Relaxed structures from a DFT study of B substituting for Si at the Σ5 (210)[001] symmetric tilt grain boundary in fluorite NiSi2

They can include metastable forms and reference structures, such as a clean host or a free molecule. Learned potentials proposed many of the starting structures, and made any amorphous part.

A slab (BNi84Si167), relaxed in r2SCAN with the first 42 atoms held:
252
Lattice="10.7722 0 0 5.3861 12.0437 0 0 0 38.74" pbc="T T F"
Si 4.012 5.509 17.195
Si 6.872 5.541 17.186
Si 9.374 5.605 17.165
Si 12.158 5.59 17.237
Si 12.091 11.531 17.195
Si 6.681 11.626 17.165
Si 9.465 11.612 17.237
Si 14.951 11.562 17.186
Ni 5.518 3.776 17.561
Ni 10.69 3.77 17.592
Ni 7.997 9.792 17.592
Ni 13.597 9.798 17.561
Si 9.658 1.778 18.172
Si 6.965 7.8 18.172
Si 6.601 1.78 18.279
Si 3.908 7.803 18.279
Si 2.777 2.06 18.673
Si 10.856 8.082 18.673
Si 12.164 4.05 19.293
Si 4.039 4.059 19.288
Ni 2.717 5.968 19.281
Si 9.471 10.072 19.293
Si 12.118 10.081 19.288
Ni 10.796 11.989 19.281
Si 9.286 4.133 19.361
Si 6.593 10.155 19.361
Si 6.804 3.947 19.474
Si 14.883 9.969 19.474
Ni 10.624 0.05 19.753
Ni 7.931 6.073 19.753
Si 1.223 1.742 20.458
Si 4.324 1.721 20.476
Ni 6.716 1.801 20.549
Si 9.167 1.834 20.487
Si 12.403 7.743 20.476
Ni 4.023 7.823 20.549
Si 9.302 7.764 20.458
Si 6.474 7.856 20.487
Ni 10.736 3.636 21.116
Ni 8.043 9.658 21.116
Ni 5.267 3.76 21.173
Ni 13.346 9.782 21.173
Si 9.519 1.739 6.508
Si 6.823 7.759 6.506
Si 1.122 2.016 6.762
Si 9.198 8.042 6.765
Ni 8.138 5.954 7.137
Ni 5.446 11.974 7.137
Si 9.698 4.137 7.478
Si 6.624 4.196 7.548
Si 7.007 10.157 7.477
Si 14.702 10.218 7.548
Si 4.101 4.178 7.63
Si 12.178 10.2 7.63
Ni 12.172 4.109 7.698
Ni 9.484 10.134 7.699
Ni 8.037 2.371 8.143
Ni 5.343 8.393 8.142
Ni 2.888 2.254 8.202
Ni 10.966 8.275 8.202
Si 12.219 6.391 8.549
Si 4.141 0.37 8.55
Si 6.698 0.512 8.59
Si 4.004 6.533 8.589
Si 1.442 0.541 8.798
Si 9.409 0.557 8.764
Si 6.715 6.58 8.764
Si 9.521 6.563 8.798
Ni 5.394 4.84 9.513
Ni 10.763 4.782 9.516
Ni 8.07 10.804 9.515
Ni 13.473 10.861 9.512
Si 1.41 3.006 9.841
Si 9.489 9.028 9.842
Si 6.738 3.007 9.899
Si 9.412 2.984 9.894
Si 4.045 9.029 9.899
Si 6.719 9.006 9.893
Si 4.094 2.992 9.952
Si 12.173 9.013 9.951
Ni 5.423 1.169 10.507
Ni 13.503 7.19 10.506
Ni 10.793 1.21 10.558
Ni 8.1 7.232 10.558
Si 4.045 5.434 11.184
Si 6.761 5.443 11.184
Si 9.428 5.427 11.175
Si 12.161 5.429 11.155
Si 6.736 11.449 11.174
Si 9.468 11.451 11.154
Si 12.124 11.456 11.184
Si 14.84 11.464 11.184
Ni 8.086 3.613 11.747
Ni 5.393 9.634 11.747
Ni 2.723 3.621 11.784
Ni 10.803 9.643 11.784
Si 1.363 1.84 12.322
Si 4.072 1.803 12.291
Si 6.748 1.801 12.296
Si 9.443 1.827 12.322
Si 4.055 7.823 12.295
Si 6.75 7.849 12.322
Si 12.151 7.824 12.291
Si 9.442 7.862 12.322
Ni 2.72 0.042 12.957
Ni 8.093 0.036 12.977
Ni 5.4 6.058 12.977
Ni 10.799 6.064 12.957
Si 6.737 4.249 13.523
Si 9.455 4.261 13.517
Si 6.762 10.283 13.517
Si 14.817 10.271 13.523
Si 4.058 4.248 13.581
Si 12.137 4.256 13.565
Si 9.444 10.277 13.565
Si 12.137 10.27 13.581
Ni 5.41 2.419 14.076
Ni 10.777 2.452 14.102
Ni 13.49 8.441 14.076
Ni 8.084 8.473 14.102
Si 1.379 0.691 14.747
Si 9.43 0.666 14.745
Si 6.737 6.688 14.745
Si 9.458 6.713 14.747
Si 6.757 0.647 14.755
Si 4.04 0.672 14.777
Si 4.064 6.669 14.755
Si 12.119 6.694 14.777
Ni 8.098 4.904 15.271
Ni 5.405 10.926 15.271
Ni 2.703 4.898 15.369
Ni 10.781 10.919 15.369
Si 4.08 3.054 15.94
Si 6.773 3.056 15.857
Si 9.422 3.098 15.859
Si 4.08 9.078 15.856
Si 6.729 9.12 15.859
Si 12.159 9.076 15.94
Si 12.106 3.088 15.955
Si 9.413 9.11 15.955
Ni 2.688 1.305 16.555
Ni 8.096 1.273 16.565
Ni 5.403 7.295 16.565
Ni 10.767 7.327 16.555
Si 12.158 5.448 21.509
Si 4.002 5.647 21.488
Si 9.463 11.472 21.508
Si 12.082 11.67 21.487
Si 9.383 5.47 21.586
Si 6.691 11.493 21.586
Si 6.712 5.463 21.667
Si 14.791 11.485 21.665
Ni 2.715 1.217 22.195
Ni 10.794 7.236 22.196
Ni 8.159 1.227 22.425
Ni 5.465 7.25 22.427
Si 1.355 3.011 22.845
Si 6.721 3.002 22.782
Si 9.435 9.032 22.844
Si 14.802 9.028 22.779
Si 4.016 3.032 22.879
Si 9.465 3.024 22.936
Si 6.771 9.048 22.935
Si 12.093 9.055 22.872
Ni 8.103 4.826 23.441
Ni 2.672 4.867 23.37
Ni 5.413 10.855 23.44
Ni 10.752 10.89 23.36
Si 1.389 0.597 24.017
Si 4.037 0.619 24.007
Si 9.464 6.614 24.014
Si 12.112 6.64 24.008
Si 6.739 0.59 24.079
Si 9.474 0.592 24.111
Si 4.046 6.612 24.082
Si 6.783 6.61 24.111
Ni 5.388 2.39 24.642
Ni 13.464 8.418 24.632
Ni 10.85 2.389 24.697
Ni 8.159 8.408 24.692
Si 4.052 4.21 25.199
Si 6.741 4.176 25.235
Si 9.453 4.187 25.245
Si 12.16 4.217 25.227
Si 6.767 10.209 25.241
Si 9.468 10.241 25.218
Si 12.129 10.238 25.19
Si 14.82 10.202 25.227
Ni 10.791 6.002 25.791
Ni 8.11 12.023 25.788
Ni 5.4 5.974 25.872
Ni 13.475 12.001 25.872
Si 4.074 1.764 26.447
Si 4.045 7.795 26.441
Si 12.144 7.79 26.428
Si 1.4 1.753 26.471
Si 6.734 1.776 26.462
Si 9.447 1.755 26.461
Si 6.756 7.775 26.457
Si 9.468 7.781 26.477
Ni 8.09 3.548 27.021
Ni 2.753 3.57 27.007
Ni 5.403 9.567 27.004
Ni 10.825 9.604 26.994
Si 9.416 5.381 27.595
Si 12.161 5.372 27.567
Si 6.741 11.392 27.589
Si 9.464 11.405 27.586
Si 6.747 5.344 27.692
Si 4.069 5.362 27.681
Si 12.147 11.389 27.679
Si 14.836 11.36 27.674
Ni 10.799 1.11 28.195
Ni 5.404 1.16 28.223
Ni 8.089 7.148 28.212
Ni 13.475 7.169 28.19
Si 1.353 2.919 28.815
Si 9.439 8.948 28.823
Si 12.144 8.975 28.849
Si 9.455 2.897 28.854
Si 4.063 2.951 28.902
Si 6.737 8.931 28.872
Si 4.069 8.981 28.934
Si 6.763 2.973 28.984
Ni 10.791 4.728 29.212
Ni 8.097 10.758 29.231
Ni 5.393 4.761 29.426
Ni 13.487 10.767 29.409
Si 4.019 0.46 30.017
Si 6.825 0.535 30.013
Si 12.034 6.495 29.959
Si 4.117 6.587 30.017
Si 9.508 0.486 30.103
Si 6.786 6.544 30.125
Si 1.256 0.381 30.216
Si 9.338 6.412 30.201
Ni 2.615 2.25 30.571
Ni 8.203 2.318 30.633
Ni 10.729 8.262 30.556
Ni 5.447 8.373 30.643
Si 9.597 4.099 31.173
Si 12.059 4.136 31.164
Si 6.908 10.115 31.187
Si 9.361 10.106 31.171
Si 4.003 4.107 31.269
Si 12.219 9.918 31.279
Ni 13.406 5.996 31.599
B 12.45 7.87 31.637
Ni 10.831 11.853 31.633
Si 6.595 1.782 32.121
Si 3.649 8.002 32.066
Si 4.238 1.789 32.205

A slab (BNi84Si167), relaxed in r2SCAN with the first 42 atoms held:
252
Lattice="10.7722 0 0 5.3861 12.0437 0 0 0 38.74" pbc="T T F"
Si 4.012 5.509 17.195
Si 6.872 5.541 17.186
Si 9.374 5.605 17.165
Si 12.158 5.59 17.237
Si 12.091 11.531 17.195
Si 6.681 11.626 17.165
Si 9.465 11.612 17.237
Si 14.951 11.562 17.186
Ni 5.518 3.776 17.561
Ni 10.69 3.77 17.592
Ni 7.997 9.792 17.592
Ni 13.597 9.798 17.561
Si 9.658 1.778 18.172
Si 6.965 7.8 18.172
Si 6.601 1.78 18.279
Si 3.908 7.803 18.279
Si 2.777 2.06 18.673
Si 10.856 8.082 18.673
Si 12.164 4.05 19.293
Si 4.039 4.059 19.288
Ni 2.717 5.968 19.281
Si 9.471 10.072 19.293
Si 12.118 10.081 19.288
Ni 10.796 11.989 19.281
Si 9.286 4.133 19.361
Si 6.593 10.155 19.361
Si 6.804 3.947 19.474
Si 14.883 9.969 19.474
Ni 10.624 0.05 19.753
Ni 7.931 6.073 19.753
Si 1.223 1.742 20.458
Si 4.324 1.721 20.476
Ni 6.716 1.801 20.549
Si 9.167 1.834 20.487
Si 12.403 7.743 20.476
Ni 4.023 7.823 20.549
Si 9.302 7.764 20.458
Si 6.474 7.856 20.487
Ni 10.736 3.636 21.116
Ni 8.043 9.658 21.116
Ni 5.267 3.76 21.173
Ni 13.346 9.782 21.173
Si 6.656 7.824 6.466
Si 9.709 1.921 6.659
Si 1.314 2.002 6.661
Si 9.04 8.177 6.775
Ni 7.984 6.109 7.113
Ni 5.475 11.973 7.122
B 10.976 3.586 7.2
Si 6.61 4.224 7.528
Si 9.181 4.275 7.521
Si 7.018 10.13 7.456
Si 4.214 4.066 7.622
Si 12.136 10.225 7.636
Si 14.675 10.238 7.551
Ni 12.675 4.367 7.718
Ni 9.524 10.197 7.716
Ni 7.982 2.376 8.168
Ni 10.915 8.293 8.187
Ni 5.242 8.395 8.169
Ni 2.949 2.215 8.256
Si 4.163 0.345 8.613
Si 6.672 0.523 8.622
Si 3.957 6.466 8.598
Si 12.19 6.47 8.576
Si 9.495 6.577 8.736
Si 9.401 0.544 8.762
Si 1.432 0.567 8.81
Si 6.637 6.637 8.789
Ni 10.772 4.694 9.314
Ni 5.422 4.834 9.52
Ni 8.035 10.795 9.511
Ni 13.445 10.873 9.515
Si 1.443 2.992 9.838
Si 6.725 2.986 9.947
Si 9.395 2.966 9.907
Si 6.688 8.992 9.882
Si 9.481 9.045 9.851
Si 12.148 9.013 9.938
Si 14.772 9.046 9.927
Si 4.123 2.993 9.995
Ni 8.126 7.223 10.534
Ni 13.468 7.184 10.505
Ni 5.403 1.156 10.555
Ni 10.779 1.216 10.556
Si 9.463 5.394 11.086
Si 12.117 5.399 11.073
Si 4.037 5.439 11.177
Si 6.775 5.447 11.188
Si 9.439 11.439 11.168
Si 6.722 11.451 11.182
Si 12.119 11.458 11.207
Si 14.831 11.46 11.184
Ni 5.389 9.626 11.747
Ni 2.706 3.631 11.777
Ni 8.099 3.618 11.75
Ni 10.799 9.64 11.781
Si 1.355 1.84 12.324
Si 4.052 1.804 12.319
Si 6.753 1.801 12.313
Si 9.449 1.829 12.333
Si 4.038 7.818 12.287
Si 6.76 7.843 12.308
Si 12.14 7.82 12.296
Si 9.438 7.856 12.316
Ni 10.789 6.041 12.905
Ni 2.702 0.04 12.969
Ni 8.105 0.038 12.985
Ni 5.396 6.062 12.967
Si 6.739 4.256 13.523
Si 9.454 4.259 13.515
Si 6.752 10.276 13.522
Si 14.818 10.265 13.53
Si 4.05 4.254 13.573
Si 12.13 4.256 13.566
Si 9.438 10.275 13.566
Si 12.135 10.27 13.578
Ni 5.409 2.428 14.079
Ni 10.78 2.45 14.11
Ni 13.485 8.44 14.076
Ni 8.082 8.47 14.097
Si 6.731 6.686 14.741
Si 9.458 6.703 14.724
Si 1.373 0.688 14.761
Si 4.036 0.674 14.779
Si 6.759 0.651 14.759
Si 9.434 0.664 14.755
Si 4.064 6.669 14.754
Si 12.112 6.685 14.751
Ni 8.096 4.905 15.272
Ni 5.402 10.918 15.282
Ni 2.702 4.9 15.367
Ni 10.781 10.922 15.365
Si 4.079 3.057 15.942
Si 6.772 3.058 15.859
Si 9.42 3.1 15.86
Si 4.075 9.072 15.857
Si 6.731 9.115 15.859
Si 12.158 9.076 15.939
Si 12.109 3.09 15.957
Si 9.411 9.109 15.951
Ni 10.768 7.323 16.54
Ni 2.69 1.306 16.558
Ni 8.095 1.274 16.569
Ni 5.404 7.293 16.565
Si 12.155 5.448 21.506
Si 4 5.647 21.487
Si 9.466 11.468 21.51
Si 12.084 11.671 21.487
Si 9.384 5.472 21.58
Si 6.691 11.493 21.583
Si 6.713 5.464 21.663
Si 14.787 11.488 21.664
Ni 2.718 1.215 22.193
Ni 10.795 7.232 22.212
Ni 8.157 1.234 22.427
Ni 5.462 7.248 22.422
Si 1.358 3.012 22.841
Si 6.721 3.008 22.786
Si 9.439 9.037 22.835
Si 14.799 9.023 22.783
Si 4.013 3.035 22.877
Si 9.467 3.028 22.937
Si 6.767 9.048 22.924
Si 12.098 9.051 22.88
Ni 8.108 4.835 23.432
Ni 2.67 4.867 23.361
Ni 5.407 10.851 23.433
Ni 10.761 10.888 23.366
Si 1.388 0.592 24.009
Si 4.043 0.62 23.999
Si 9.471 6.61 24.037
Si 12.116 6.632 24.029
Si 6.735 0.598 24.081
Si 9.478 0.595 24.109
Si 4.042 6.61 24.074
Si 6.781 6.612 24.103
Ni 13.469 8.41 24.649
Ni 5.378 2.401 24.65
Ni 10.859 2.388 24.693
Ni 8.156 8.416 24.669
Si 4.038 4.217 25.202
Si 6.745 4.185 25.224
Si 9.465 4.193 25.234
Si 12.164 4.219 25.228
Si 6.762 10.211 25.232
Si 9.475 10.231 25.215
Si 12.139 10.236 25.197
Si 14.814 10.208 25.225
Ni 10.805 5.987 25.838
Ni 8.113 12.017 25.77
Ni 5.391 5.974 25.861
Ni 13.476 12.013 25.867
Si 4.059 1.767 26.443
Si 6.739 7.787 26.42
Si 9.483 7.79 26.438
Si 1.412 1.756 26.459
Si 6.744 1.785 26.452
Si 9.454 1.763 26.461
Si 4.038 7.785 26.47
Si 12.159 7.776 26.456
Ni 2.737 3.586 27.021
Ni 8.111 3.56 26.985
Ni 5.387 9.572 27.001
Ni 10.84 9.59 27.003
Si 6.745 11.386 27.57
Si 9.479 11.403 27.556
Si 6.761 5.347 27.668
Si 4.078 5.362 27.683
Si 9.43 5.362 27.654
Si 12.127 5.357 27.657
Si 12.153 11.383 27.667
Si 14.834 11.369 27.671
Ni 8.088 7.168 28.119
Ni 10.817 1.105 28.165
Ni 5.404 1.151 28.2
Ni 13.482 7.154 28.236
Si 12.079 2.941 28.819
Si 6.767 8.944 28.822
Si 9.433 8.929 28.794
Si 4.076 2.948 28.878
Si 9.461 2.895 28.863
Si 6.774 2.957 28.907
Si 12.155 8.965 28.883
Si 4.08 8.979 28.96
Ni 8.123 10.757 29.2
Ni 5.437 4.746 29.408
Ni 10.748 4.746 29.386
Ni 13.488 10.761 29.401
Si 4.003 0.479 29.99
Si 6.773 0.478 30.007
Si 4.178 6.549 30.026
Si 12.061 6.523 30.041
Si 9.522 0.473 30.091
Si 6.87 6.524 30.094
Si 9.343 6.514 30.06
Si 1.273 0.374 30.167
Ni 2.619 2.244 30.519
Ni 8.123 2.192 30.512
Ni 10.7 8.328 30.554
Ni 5.537 8.351 30.607
Si 12.209 4.133 31.106
Si 4.073 4.042 31.245
Si 6.92 10.133 31.158
Si 9.366 10.154 31.154
Si 12.148 10.101 31.263
Ni 2.759 5.938 31.649
Ni 10.77 11.942 31.659
Si 6.542 1.912 32.051
Si 3.89 7.937 32.066
Si 4.152 1.785 32.249
Si 12.285 7.822 32.22

A slab (BNi84Si167), relaxed in r2SCAN with the first 42 atoms held:
252
Lattice="10.7722 0 0 5.3861 12.0437 0 0 0 38.74" pbc="T T F"
Si 4.012 5.509 17.195
Si 6.872 5.541 17.186
Si 9.374 5.605 17.165
Si 12.158 5.59 17.237
Si 12.091 11.531 17.195
Si 6.681 11.626 17.165
Si 9.465 11.612 17.237
Si 14.951 11.562 17.186
Ni 5.518 3.776 17.561
Ni 10.69 3.77 17.592
Ni 7.997 9.792 17.592
Ni 13.597 9.798 17.561
Si 9.658 1.778 18.172
Si 6.965 7.8 18.172
Si 6.601 1.78 18.279
Si 3.908 7.803 18.279
Si 2.777 2.06 18.673
Si 10.856 8.082 18.673
Si 12.164 4.05 19.293
Si 4.039 4.059 19.288
Ni 2.717 5.968 19.281
Si 9.471 10.072 19.293
Si 12.118 10.081 19.288
Ni 10.796 11.989 19.281
Si 9.286 4.133 19.361
Si 6.593 10.155 19.361
Si 6.804 3.947 19.474
Si 14.883 9.969 19.474
Ni 10.624 0.05 19.753
Ni 7.931 6.073 19.753
Si 1.223 1.742 20.458
Si 4.324 1.721 20.476
Ni 6.716 1.801 20.549
Si 9.167 1.834 20.487
Si 12.403 7.743 20.476
Ni 4.023 7.823 20.549
Si 9.302 7.764 20.458
Si 6.474 7.856 20.487
Ni 10.736 3.636 21.116
Ni 8.043 9.658 21.116
Ni 5.267 3.76 21.173
Ni 13.346 9.782 21.173
Si 9.516 1.737 6.507
Si 6.82 7.757 6.505
Si 1.119 2.017 6.763
Si 9.193 8.045 6.767
Ni 8.137 5.953 7.136
Ni 5.445 11.973 7.136
Si 9.698 4.136 7.477
Si 6.623 4.196 7.548
Si 7.008 10.155 7.476
Si 14.7 10.217 7.547
Si 4.099 4.177 7.63
Si 12.176 10.2 7.631
Ni 12.173 4.11 7.697
Ni 9.487 10.136 7.699
Ni 8.036 2.371 8.142
Ni 5.341 8.392 8.142
Ni 2.886 2.253 8.202
Ni 10.964 8.274 8.202
Si 12.218 6.391 8.549
Si 4.14 0.371 8.55
Si 6.697 0.512 8.59
Si 4.003 6.533 8.589
Si 1.441 0.54 8.797
Si 9.408 0.557 8.764
Si 6.714 6.58 8.764
Si 9.52 6.562 8.797
Ni 5.393 4.839 9.512
Ni 10.762 4.781 9.515
Ni 8.069 10.803 9.515
Ni 13.471 10.861 9.512
Si 1.409 3.006 9.841
Si 9.488 9.028 9.842
Si 6.737 3.007 9.899
Si 9.412 2.984 9.893
Si 4.043 9.029 9.898
Si 6.718 9.005 9.893
Si 4.093 2.991 9.951
Si 12.172 9.013 9.951
Ni 5.422 1.169 10.507
Ni 13.502 7.19 10.506
Ni 10.792 1.21 10.557
Ni 8.099 7.232 10.557
Si 4.044 5.434 11.184
Si 6.76 5.442 11.184
Si 9.428 5.426 11.174
Si 12.16 5.429 11.154
Si 6.735 11.448 11.174
Si 9.467 11.451 11.154
Si 12.123 11.456 11.185
Si 14.839 11.464 11.184
Ni 8.085 3.612 11.747
Ni 5.392 9.634 11.746
Ni 2.723 3.621 11.784
Ni 10.802 9.643 11.784
Si 1.362 1.839 12.321
Si 4.071 1.803 12.291
Si 6.747 1.8 12.296
Si 9.443 1.827 12.322
Si 4.054 7.822 12.295
Si 6.75 7.849 12.322
Si 12.151 7.824 12.29
Si 9.441 7.861 12.321
Ni 2.719 0.042 12.957
Ni 8.092 0.036 12.978
Ni 5.399 6.058 12.977
Ni 10.798 6.064 12.956
Si 6.737 4.248 13.523
Si 9.454 4.261 13.516
Si 6.761 10.282 13.516
Si 14.816 10.27 13.523
Si 4.057 4.247 13.58
Si 12.136 4.256 13.565
Si 9.443 10.277 13.565
Si 12.136 10.269 13.581
Ni 5.41 2.418 14.076
Ni 10.777 2.452 14.102
Ni 13.489 8.44 14.076
Ni 8.084 8.473 14.102
Si 1.378 0.691 14.746
Si 9.43 0.666 14.745
Si 6.736 6.688 14.745
Si 9.457 6.713 14.746
Si 6.757 0.646 14.756
Si 4.039 0.672 14.777
Si 4.063 6.668 14.756
Si 12.118 6.694 14.777
Ni 8.097 4.904 15.271
Ni 5.404 10.926 15.271
Ni 2.702 4.897 15.369
Ni 10.781 10.919 15.37
Si 4.079 3.053 15.94
Si 6.773 3.056 15.856
Si 9.422 3.098 15.859
Si 4.08 9.078 15.856
Si 6.729 9.12 15.859
Si 12.159 9.075 15.94
Si 12.105 3.088 15.955
Si 9.412 9.109 15.955
Ni 2.687 1.305 16.555
Ni 8.096 1.273 16.566
Ni 5.403 7.295 16.565
Ni 10.767 7.327 16.554
Si 12.161 5.447 21.507
Si 4.003 5.648 21.486
Si 9.462 11.472 21.512
Si 12.081 11.669 21.489
Si 9.383 5.47 21.585
Si 6.691 11.495 21.583
Si 6.712 5.463 21.666
Si 14.791 11.486 21.664
Ni 2.714 1.217 22.201
Ni 10.798 7.234 22.191
Ni 8.157 1.228 22.426
Ni 5.466 7.25 22.429
Si 1.354 3.013 22.847
Si 6.719 3.002 22.785
Si 9.44 9.031 22.838
Si 14.802 9.029 22.776
Si 4.019 3.031 22.881
Si 9.466 3.023 22.936
Si 6.774 9.048 22.934
Si 12.093 9.056 22.872
Ni 8.105 4.827 23.439
Ni 2.676 4.867 23.366
Ni 5.411 10.858 23.432
Ni 10.752 10.89 23.367
Si 1.388 0.596 24.023
Si 4.036 0.618 24.013
Si 9.472 6.612 24.008
Si 12.118 6.64 24.003
Si 6.74 0.59 24.084
Si 9.47 0.593 24.112
Si 4.048 6.611 24.082
Si 6.787 6.61 24.11
Ni 13.464 8.42 24.633
Ni 5.388 2.389 24.65
Ni 10.848 2.389 24.698
Ni 8.171 8.408 24.684
Si 4.054 4.213 25.2
Si 6.741 4.176 25.233
Si 9.452 4.188 25.247
Si 12.166 4.217 25.227
Si 6.775 10.213 25.226
Si 9.471 10.242 25.223
Si 12.129 10.238 25.198
Si 14.821 10.205 25.22
Ni 10.803 5.998 25.785
Ni 8.11 12.021 25.802
Ni 5.407 5.976 25.877
Ni 13.471 11.999 25.879
Si 4.05 7.793 26.429
Si 6.77 7.778 26.446
Si 12.145 7.788 26.426
Si 1.393 1.759 26.475
Si 4.078 1.759 26.457
Si 6.729 1.768 26.474
Si 9.439 1.759 26.462
Si 9.483 7.783 26.466
Ni 8.082 3.55 27.023
Ni 2.754 3.572 27.006
Ni 5.419 9.574 26.978
Ni 10.829 9.605 27.011
Si 9.425 5.381 27.58
Si 12.155 5.383 27.589
Si 6.726 11.408 27.59
Si 9.463 11.401 27.599
Si 6.746 5.345 27.702
Si 4.07 5.361 27.681
Si 12.169 11.375 27.714
Si 14.84 11.367 27.669
Ni 5.411 1.14 28.249
Ni 10.783 1.13 28.202
Ni 8.114 7.148 28.194
Ni 13.479 7.169 28.178
Si 12.089 2.968 28.793
Si 6.752 8.922 28.845
Si 9.428 8.96 28.806
Si 4.036 2.938 28.898
Si 9.435 2.923 28.867
Si 4.119 8.954 28.878
Si 12.166 8.95 28.86
Si 6.747 2.953 28.971
Ni 10.772 4.773 29.223
Ni 8.076 10.759 29.244
Ni 5.386 4.754 29.438
Ni 13.556 10.727 29.424
Si 3.922 0.527 29.982
Si 4.07 6.582 29.998
Si 6.818 0.435 30.087
Si 9.485 0.506 30.108
Si 6.819 6.525 30.085
Si 12.075 6.563 30.072
Si 1.202 0.392 30.231
Si 9.379 6.472 30.212
Ni 2.527 2.256 30.531
Ni 8.156 2.323 30.635
Ni 5.468 8.316 30.599
Ni 10.714 8.396 30.57
Si 9.574 4.125 31.178
Si 12.012 4.119 31.169
Si 6.772 10.132 31.189
Si 9.176 10.138 31.209
Si 4.047 3.965 31.267
Si 12.907 9.449 31.286
Ni 2.728 5.805 31.608
B 11.109 10.1 31.639
Ni 10.655 11.991 31.656
Si 6.38 1.988 31.979
Si 3.717 7.825 32.085
Si 4.03 1.769 32.301
